Relaxed crystal structures

Ca3Sn(CN2)4 (R3m), relaxed in r2SCAN:
{"group": "R3m", "cell": {"a": 7.485, "c": 14.765}, "sites": [["Sn", "3a", 0, 0, 0.018], ["Ca", "9b", 0.5014, 0.4986, 0.009], ["C", "3a", 0, 0, 0.5065], ["C", "9b", 0.4852, 0.5148, 0.515], ["N", "3a", 0, 0, 0.4233], ["N", "3a", 0, 0, 0.5897], ["N", "9b", 0.4796, 0.5204, 0.4328], ["N", "9b", 0.4932, 0.5068, 0.5986]]}

CaC3H3Br2 (P-3), relaxed in r2SCAN:
{"group": "P-3", "cell": {"a": 4.357, "c": 18.183}, "sites": [["Ca", "2c", 0, 0, 0.3247], ["Br", "2d", "1/3", "2/3", 0.2421], ["Br", "2d", "1/3", "2/3", 0.5926], ["C", "6g", 0.3333, 0, 0.0126], ["H", "6g", 0.3334, 0, 0.0734]]}

Ca2C3H3Br4 (P-3), relaxed in r2SCAN:
{"group": "P-3", "cell": {"a": 4.346, "c": 30.831}, "sites": [["Ca", "2c", 0, 0, 0.1918], ["Ca", "2d", "1/3", "2/3", 0.3973], ["Br", "2d", "1/3", "2/3", 0.8572], ["Br", "2d", "1/3", "2/3", 0.2406], ["Br", "2c", 0, 0, 0.3485], ["Br", "2d", "1/3", "2/3", 0.5538], ["C", "6g", 0.3333, 0, 0.0075], ["H", "6g", 0.3334, 0, 0.0433]]}

Ca2C3H3IBr3 (P-3), relaxed in r2SCAN:
{"group": "P-3", "cell": {"a": 4.364, "c": 31.74}, "sites": [["Ca", "2c", 0, 0, 0.2021], ["Ca", "2d", "1/3", "2/3", 0.4006], ["I", "2d", "1/3", "2/3", 0.8559], ["Br", "2d", "1/3", "2/3", 0.2489], ["Br", "2c", 0, 0, 0.3535], ["Br", "2d", "1/3", "2/3", 0.5522], ["C", "6g", 0.3333, 0, 0.0072], ["H", "6g", 0.3332, -0.0002, 0.042]]}

Ca6C9H9Br10Cl2 (P-3), relaxed in r2SCAN:
{"group": "P-3", "cell": {"a": 7.512, "c": 30.788}, "sites": [["Ca", "6g", 0.6619, -0.0001, 0.1874], ["Ca", "6g", 0.6667, 0, 0.3957], ["Br", "2c", 0, 0, 0.1387], ["Cl", "2d", "1/3", "2/3", 0.1457], ["Cl", "2d", "1/3", "2/3", 0.854], ["Br", "6g", 0.3297, -0.0001, 0.2367], ["Br", "2c", 0, 0, 0.3467], ["Br", "2d", "1/3", "2/3", 0.3467], ["Br", "2d", "1/3", "2/3", 0.6533], ["Br", "6g", 0.3333, 0, 0.4448], ["C", "6g", 0.1111, 0.2222, 0.0075], ["C", "6g", 0.4444, 0.2222, 0.0075], ["C", "6g", 0.1111, 0.5555, 0.0075], ["H", "6g", 0.111, 0.2221, 0.0433], ["H", "6g", 0.4447, 0.2223, 0.0434], ["H", "6g", 0.1112, 0.5556, 0.0434]]}

Ca6C9H9I2Br10 (P-3), relaxed in r2SCAN:
{"group": "P-3", "cell": {"a": 7.544, "c": 31.959}, "sites": [["Ca", "6g", 0.6717, 0, 0.1852], ["Ca", "2c", 0, 0, 0.4], ["Ca", "2d", "1/3", "2/3", 0.3995], ["Ca", "2d", "1/3", "2/3", 0.6005], ["Br", "6g", 0.3375, 0, 0.1383], ["Br", "2c", 0, 0, 0.2326], ["I", "2d", "1/3", "2/3", 0.2427], ["I", "2d", "1/3", "2/3", 0.7573], ["Br", "6g", 0.6678, 0, 0.3526], ["Br", "6g", 0.3341, 0, 0.4468], ["C", "6g", 0.1111, 0.2222, 0.0072], ["C", "6g", 0.4445, 0.2222, 0.0072], ["C", "6g", 0.1111, 0.5556, 0.0072], ["H", "6g", 0.1111, 0.2222, 0.0418], ["H", "6g", 0.4445, 0.2222, 0.0418], ["H", "6g", 0.1112, 0.5556, 0.0418]]}
